Relaxed point defects in ThZrO4 (P2/c)

Each is one defect in a periodic cell, named by the atoms that it adds and removes. Nearby atoms may have rearranged, and its site needn't be the most stable one. Unless it was free, the lattice is the bulk crystal's, which may come from another functional.

N in place of one O atom (NO47Th12Zr12, charge -1), loosely relaxed in r2SCAN:
72
Lattice="5.8938 -5.5673 -5.4447 5.8938 5.5673 -5.4447 4.2367 0 11.018" pbc="T T T"
O 10.237 0.365 -8.633
Zr 8.704 -1.649 -6.799
Th 11.397 1.343 -6.792
O 9.959 -0.359 -5.889
O 7.289 -2.538 -5.551
O 7.288 3.028 -5.526
O 9.817 2.54 -5.321
O 7.183 0.352 -4.981
O 12.524 0.364 -4.938
Zr 8.425 1.649 -4.051
Th 5.758 4.252 -4.078
Zr 8.386 -3.891 -4.026
Th 5.786 -1.334 -4.033
Th 11.102 -1.319 -4.05
O 4.343 0.372 -3.169
O 9.706 0.369 -3.155
O 7.021 2.535 -2.79
N 7.037 -2.996 -2.749
O 4.177 -2.52 -2.63
O 9.644 -2.511 -2.57
O 4.204 3.05 -2.639
O 9.547 3.033 -2.578
O 12.24 -0.363 -2.19
O 6.915 -0.291 -2.211
O 6.877 5.183 -2.231
Zr 8.112 -1.705 -1.356
Zr 2.8 -1.651 -1.339
Th 5.474 1.33 -1.329
Th 10.806 1.307 -1.288
Zr 8.153 3.921 -1.315
O 4.082 -0.372 -0.44
O 9.433 -0.363 -0.397
O 14.756 -0.372 -0.357
O 6.747 -2.508 0.018
O 12.089 -2.527 0
O 6.759 3.039 -0.04
O 3.932 2.555 0.11
O 9.268 -3.054 0.158
O 9.28 2.526 0.163
O 1.28 0.34 0.45
O 6.586 0.383 0.54
O 11.959 0.358 0.556
Zr 7.866 -3.913 1.442
Th 5.191 -1.318 1.434
Th 10.53 -1.326 1.435
Zr 7.879 1.65 1.43
Zr 13.211 1.654 1.483
O 3.781 0.354 2.327
O 9.139 -5.201 2.353
O 9.132 0.359 2.354
O 6.472 -3.051 2.731
O 11.809 -3.05 2.739
O 6.495 2.521 2.713
O 11.797 2.52 2.755
O 8.995 -2.523 2.908
O 9.009 3.038 2.903
O 6.337 -0.367 3.269
O 11.67 -0.367 3.29
Th 4.915 1.319 4.145
Th 10.276 -4.251 4.195
Zr 7.596 -1.655 4.189
Th 10.267 1.301 4.206
Zr 7.599 3.909 4.169
O 3.52 -0.37 5.056
O 8.858 -0.371 5.1
O 6.195 -2.527 5.47
O 8.718 -3.051 5.645
O 8.717 2.52 5.641
O 6.061 0.36 6.002
Th 4.643 -1.315 6.898
Zr 7.32 1.645 6.922
O 5.787 -0.369 8.737

N in place of one O atom (NO47Th12Zr12, charge +3), loosely relaxed in r2SCAN:
72
Lattice="5.8938 -5.5673 -5.4447 5.8938 5.5673 -5.4447 4.2367 0 11.018" pbc="T T T"
O 10.135 0.285 -8.551
Zr 8.711 -1.634 -6.802
Th 11.22 1.329 -6.707
O 9.861 -0.269 -5.797
O 7.431 -2.576 -5.465
O 7.302 3.153 -5.522
O 9.826 2.641 -5.325
O 12.476 0.356 -4.97
O 7.097 0.475 -4.912
O 6.948 -5.029 -4.556
Th 5.755 -1.279 -4.158
Th 5.61 4.145 -4.101
Th 11.094 -1.278 -4.025
Zr 8.45 1.7 -4.044
N 7.006 -4.532 -3.177
O 4.32 0.312 -3.135
O 9.629 0.363 -3.075
O 7.044 2.596 -2.762
O 9.324 -2.615 -2.709
O 4.293 -2.522 -2.604
O 4.21 2.996 -2.638
O 9.597 3.048 -2.572
O 7.014 5.412 -2.362
O 6.825 -0.574 -2.248
O 12.227 -0.337 -2.196
Zr 2.822 -1.611 -1.373
Th 5.562 1.325 -1.388
Zr 8.273 -1.573 -1.264
Th 10.87 1.354 -1.285
Zr 8.255 3.907 -1.266
O 14.761 -0.372 -0.348
O 9.439 -0.287 -0.348
O 3.8 -0.087 -0.252
O 6.774 -2.576 -0.175
O 6.804 3.082 -0.059
O 12.101 -2.53 0.019
O 4.153 2.639 0.01
O 9.294 2.59 0.139
O 9.307 -2.97 0.152
O 6.635 0.361 0.461
O 11.979 0.38 0.571
Zr 2.945 1.447 1.12
Zr 7.893 -3.927 1.363
Th 5.294 -1.329 1.422
Zr 7.874 1.684 1.432
Th 10.574 -1.289 1.493
Zr 13.235 1.658 1.483
O 9.139 0.403 2.349
O 9.132 -5.176 2.361
O 3.916 0.274 2.388
O 6.505 -3.014 2.642
O 6.431 2.552 2.69
O 11.814 -3.023 2.771
O 11.871 2.594 2.776
O 9.019 -2.525 2.917
O 8.979 3.057 2.893
O 6.383 -0.332 3.246
O 11.639 -0.359 3.368
Th 10.209 -4.188 4.173
Zr 7.602 -1.632 4.171
Th 4.949 1.33 4.191
Th 10.269 1.359 4.18
Zr 7.57 3.93 4.165
O 3.481 -0.293 5.113
O 8.856 -0.337 5.109
O 6.213 -2.514 5.444
O 8.746 -3.025 5.658
O 8.707 2.51 5.658
O 6.049 0.346 6.02
Th 4.653 -1.302 6.931
Zr 7.294 1.627 6.945
O 5.749 -0.305 8.854

N in place of one O atom (NO47Th12Zr12, atomic moments summing to 0.7 μB), loosely relaxed in r2SCAN:
72
Lattice="5.8938 -5.5673 -5.4447 5.8938 5.5673 -5.4447 4.2367 0 11.018" pbc="T T T"
O 10.247 0.363 -8.616
Zr 8.706 -1.648 -6.812
Th 11.382 1.297 -6.753
O 9.964 -0.357 -5.877
O 7.307 -2.542 -5.561
O 7.307 3.042 -5.529
O 9.83 2.537 -5.329
O 7.18 0.362 -4.988
O 12.5 0.358 -4.917
Zr 8.463 -3.972 -4.133
Th 5.779 -1.3 -4.093
Zr 8.431 1.656 -4.055
Th 5.742 4.239 -4.078
Th 11.077 -1.322 -4.023
O 4.343 0.358 -3.178
O 9.698 0.377 -3.14
N 7.131 -3.041 -2.754
O 7.024 2.524 -2.785
O 4.251 -2.529 -2.624
O 9.464 -2.519 -2.59
O 4.207 3.036 -2.638
O 9.548 3.04 -2.583
O 12.228 -0.364 -2.189
O 6.891 -0.325 -2.234
O 6.866 5.169 -2.216
Zr 2.823 -1.656 -1.361
Zr 8.101 -1.614 -1.252
Th 5.481 1.324 -1.337
Th 10.829 1.321 -1.283
Zr 8.145 3.904 -1.304
O 9.443 -0.356 -0.387
O 4.044 -0.339 -0.414
O 14.74 -0.366 -0.35
O 6.731 -2.525 0.004
O 12.083 -2.531 0.004
O 6.747 3.033 -0.026
O 3.96 2.549 0.094
O 9.263 -3.034 0.181
O 9.271 2.521 0.166
O 1.249 0.346 0.461
O 6.637 0.338 0.497
O 11.969 0.363 0.56
Th 5.206 -1.32 1.428
Zr 7.862 1.652 1.442
Zr 7.868 -3.91 1.452
Th 10.551 -1.32 1.456
Zr 13.231 1.653 1.476
O 3.811 0.352 2.318
O 9.132 -5.207 2.351
O 9.133 0.364 2.353
O 6.471 -3.037 2.728
O 11.814 -3.044 2.741
O 6.444 2.524 2.707
O 11.833 2.53 2.754
O 8.994 -2.525 2.907
O 8.986 3.039 2.899
O 6.335 -0.352 3.266
O 11.682 -0.357 3.297
Th 10.255 -4.246 4.19
Zr 7.594 -1.645 4.184
Th 4.897 1.327 4.162
Th 10.269 1.324 4.188
Zr 7.587 3.912 4.177
O 3.51 -0.367 5.057
O 8.863 -0.354 5.094
O 6.199 -2.521 5.463
O 8.73 -3.032 5.649
O 8.72 2.52 5.641
O 6.051 0.36 5.996
Th 4.651 -1.326 6.902
Zr 7.319 1.643 6.915
O 5.788 -0.365 8.745

N in place of one O atom (NO47Th12Zr12, charge +2, atomic moments summing to 0.7 μB), loosely relaxed in r2SCAN:
72
Lattice="5.8938 -5.5673 -5.4447 5.8938 5.5673 -5.4447 4.2367 0 11.018" pbc="T T T"
O 10.269 0.379 -8.61
Zr 8.704 -1.65 -6.806
Th 11.369 1.286 -6.747
O 9.976 -0.323 -5.884
O 7.365 -2.59 -5.51
O 7.313 3.046 -5.544
O 9.832 2.573 -5.337
O 7.178 0.366 -4.993
O 12.523 0.312 -4.939
Th 5.765 -1.287 -4.158
Th 11.112 -1.28 -4.057
Zr 8.442 1.659 -4.067
Th 5.735 4.231 -4.087
O 4.336 0.334 -3.163
O 9.715 0.384 -3.149
O 7.028 2.511 -2.78
O 8.973 -2.467 -2.664
N 7.713 -3.04 -2.64
O 4.331 -2.506 -2.589
O 4.211 3.024 -2.64
O 9.542 3.063 -2.58
O 6.838 -0.383 -2.301
O 12.226 -0.366 -2.205
O 6.89 5.201 -2.232
Zr 2.821 -1.641 -1.366
Th 5.5 1.341 -1.387
Th 10.842 1.331 -1.273
Zr 8.133 3.909 -1.291
Zr 7.932 -1.385 -0.969
O 14.719 -0.369 -0.357
O 9.518 -0.339 -0.364
O 3.885 -0.172 -0.272
O 12.077 -2.548 0.012
O 6.742 2.99 -0.025
O 6.631 -2.577 0.063
O 4.039 2.579 0.05
O 9.204 -2.987 0.165
O 9.26 2.513 0.186
O 6.825 0.148 0.341
O 1.196 0.31 0.417
O 11.998 0.363 0.565
Zr 2.724 1.388 1.058
Zr 7.87 -3.913 1.459
Th 5.176 -1.337 1.481
Th 10.579 -1.315 1.481
Zr 7.865 1.639 1.456
Zr 13.243 1.652 1.472
O 9.13 -5.216 2.339
O 3.866 0.418 2.371
O 9.134 0.358 2.361
O 6.47 -3.02 2.738
O 6.364 2.511 2.676
O 11.824 -3.033 2.76
O 11.877 2.55 2.772
O 8.988 -2.535 2.903
O 8.944 3.011 2.887
O 6.353 -0.326 3.246
O 11.696 -0.351 3.312
Th 10.233 -4.255 4.169
Zr 7.595 -1.641 4.182
Th 4.913 1.302 4.238
Th 10.276 1.338 4.192
Zr 7.574 3.912 4.182
O 3.527 -0.381 5.063
O 8.869 -0.348 5.107
O 6.206 -2.519 5.462
O 8.74 -3.02 5.646
O 8.716 2.517 5.647
O 6.058 0.348 5.99
Th 4.651 -1.345 6.909
Zr 7.322 1.641 6.925
O 5.794 -0.361 8.733

N in place of one O atom (NO47Th12Zr12, charge +1), loosely relaxed in r2SCAN:
72
Lattice="5.8938 -5.5673 -5.4447 5.8938 5.5673 -5.4447 4.2367 0 11.018" pbc="T T T"
O 10.269 0.373 -8.677
Zr 8.676 -1.657 -6.801
Th 11.421 1.277 -6.813
O 9.998 -0.398 -5.921
O 7.245 -2.514 -5.529
O 7.301 2.902 -5.489
O 9.831 2.476 -5.307
O 7.173 0.298 -4.985
O 12.561 0.315 -4.984
Zr 8.417 -3.977 -4.104
Th 5.743 -1.305 -4.054
Th 5.738 4.225 -4.144
Th 11.089 -1.336 -4.046
Zr 8.383 1.603 -4.024
O 4.268 0.343 -3.149
O 9.699 0.337 -3.148
O 7.04 -3.061 -2.823
O 6.995 2.521 -2.776
O 4.181 3.044 -2.655
O 4.256 -2.594 -2.592
O 9.566 -2.526 -2.579
O 9.53 3.026 -2.587
O 6.968 5.25 -2.397
O 6.91 -0.349 -2.252
O 12.246 -0.342 -2.221
Zr 8.118 3.914 -1.357
Zr 8.161 -1.657 -1.324
O 1.621 -0.187 -1.307
Th 5.47 1.306 -1.327
Th 10.812 1.316 -1.313
Zr 2.933 -1.807 -1.213
O 4.233 -0.468 -0.448
O 9.412 -0.359 -0.4
O 14.714 -0.337 -0.373
O 6.759 -2.557 -0.051
O 6.736 3.036 -0.065
O 12.093 -2.525 0.004
N 1.469 0.173 0.13
O 3.897 2.501 0.096
O 9.276 -3.03 0.164
O 9.266 2.555 0.16
O 6.639 0.351 0.518
O 11.933 0.397 0.559
Zr 7.856 -3.918 1.406
Th 5.237 -1.326 1.438
Th 10.539 -1.299 1.444
Zr 7.86 1.656 1.43
Zr 13.181 1.666 1.516
O 9.191 -5.165 2.325
O 3.841 0.382 2.286
O 9.146 0.388 2.346
O 6.471 -3.038 2.706
O 6.464 2.533 2.703
O 11.777 -3.031 2.758
O 11.832 2.71 2.774
O 8.954 -2.465 2.905
O 8.993 3.055 2.891
O 6.332 -0.32 3.292
O 11.723 -0.302 3.267
Th 10.125 -4.096 4.201
Zr 7.559 -1.61 4.206
Th 4.906 1.346 4.16
Th 10.267 1.312 4.201
Zr 7.588 3.927 4.16
O 3.516 -0.379 5.015
O 8.837 -0.334 5.108
O 6.142 -2.51 5.447
O 8.728 2.535 5.623
O 8.651 -2.992 5.681
O 6.005 0.356 6.152
Th 4.569 -1.342 6.836
Zr 7.323 1.699 6.928
